Relaxed crystal structures

Y3O4Br (Cmcm), relaxed in r2SCAN+rVV10:
{"group": "Cmcm", "cell": {"a": 4.048, "b": 11.693, "c": 11.582}, "sites": [["Y", "4c", 0, 0.3817, 0.25], ["Y", "8f", 0, 0.3147, 0.6028], ["O", "4c", 0, 0.5663, 0.25], ["O", "4c", 0, 0.8085, 0.25], ["O", "8f", 0, 0.2699, 0.0895], ["Br", "4a", 0, 0, 0]]}

Br2O (I41/amd), relaxed in r2SCAN+rVV10:
{"group": "I4_1/amd", "origin": 2, "cell": {"a": 7.837, "c": 9.089}, "sites": [["O", "8e", 0, 0.25, 0.092], ["Br", "16h", 0, 0.4531, 0.2034]]}

NO3Br (P21), relaxed in r2SCAN+rVV10:
{"group": "P2_1", "cell": {"a": 5.861, "b": 7.241, "c": 3.951, "beta": 98.1}, "sites": [["Br", "2a", 0.0484, 0.196, 0.0241], ["O", "2a", 0.154, -0.0133, 0.2645], ["N", "2a", 0.405, -0.0587, 0.2499], ["O", "2a", 0.5024, 0.0316, 1.0654], ["O", "2a", 0.4609, 0.8156, 0.4372]]}

YBrCl6 (C2/c), relaxed in r2SCAN+rVV10:
{"group": "C2/c", "cell": {"a": 7.484, "b": 21.509, "c": 6.823, "beta": 119.2}, "sites": [["Y", "4e", 0, 0.0472, 0.25], ["Br", "4e", 0, 0.23, 0.25], ["Cl", "8f", 0.199, 0.1389, 0.1869], ["Cl", "8f", 0.1735, 0.2993, 0.1642], ["Cl", "8f", 0.2348, 0.966, 0.1899]]}

SO4Br2 (Fdd2), relaxed in r2SCAN+rVV10:
{"group": "Fdd2", "cell": {"a": 12.392, "b": 15.226, "c": 5.449}, "sites": [["S", "8a", 0, 0, 0], ["O", "16b", 0.0972, 0.9774, 0.8307], ["O", "16b", 0.0181, 0.0805, 0.1307], ["Br", "16b", 0.1629, 0.0664, 0.6397]]}

POBr3 (R3m), relaxed in r2SCAN+rVV10:
{"group": "R3m", "cell": {"a": 10.267, "c": 4.979}, "sites": [["P", "3a", 0, 0, 0], ["O", "3a", 0, 0, 0.2935], ["Br", "9b", 0.1127, 0.8873, 0.8274]]}

YBrCl4 (P21/m), relaxed in r2SCAN+rVV10:
{"group": "P2_1/m", "cell": {"a": 3.806, "b": 8.378, "c": 9.587, "beta": 89.66}, "sites": [["Y", "2e", 0.7528, 0.25, 0.9887], ["Cl", "2e", 0.2572, 0.25, 0.797], ["Cl", "4f", 0.2496, 0.0663, 0.1268], ["Cl", "2e", 0.7512, 0.25, 0.4244], ["Br", "2c", 0, 0, 0.5]]}

YBrCl4 (P21), no spin, relaxed in r2SCAN+rVV10:
{"group": "P2_1", "cell": {"a": 3.8, "b": 8.432, "c": 9.572, "beta": 89.31}, "sites": [["Y", "2a", 0.7529, 0.25, 0.9893], ["Cl", "2a", 0.2601, 0.2499, 0.7969], ["Cl", "2a", 0.2474, 0.0665, 0.1263], ["Cl", "2a", 0.2478, 0.4334, 0.1271], ["Cl", "2a", 0.7373, 0.2562, 0.4226], ["Br", "2a", 0.9614, 0.0228, 0.4914]]}

YBrCl4 (P21), relaxed in r2SCAN+rVV10:
{"group": "P2_1", "cell": {"a": 3.8, "b": 8.432, "c": 9.572, "beta": 89.32}, "sites": [["Y", "2a", 0.7529, 0.25, 0.9893], ["Cl", "2a", 0.2601, 0.2499, 0.7969], ["Cl", "2a", 0.2475, 0.0665, 0.1263], ["Cl", "2a", 0.2479, 0.4333, 0.1271], ["Cl", "2a", 0.7374, 0.2563, 0.4226], ["Br", "2a", 0.9614, 0.0228, 0.4914]]}

YBr3Cl6 (R-3), relaxed in r2SCAN+rVV10:
{"group": "R-3", "cell": {"a": 12.802, "c": 6.542}, "sites": [["Y", "3a", 0, 0, 0], ["Br", "9d", 0.5, 0, 0.5], ["Cl", "18f", 0.1509, 0.9883, 0.2699]]}
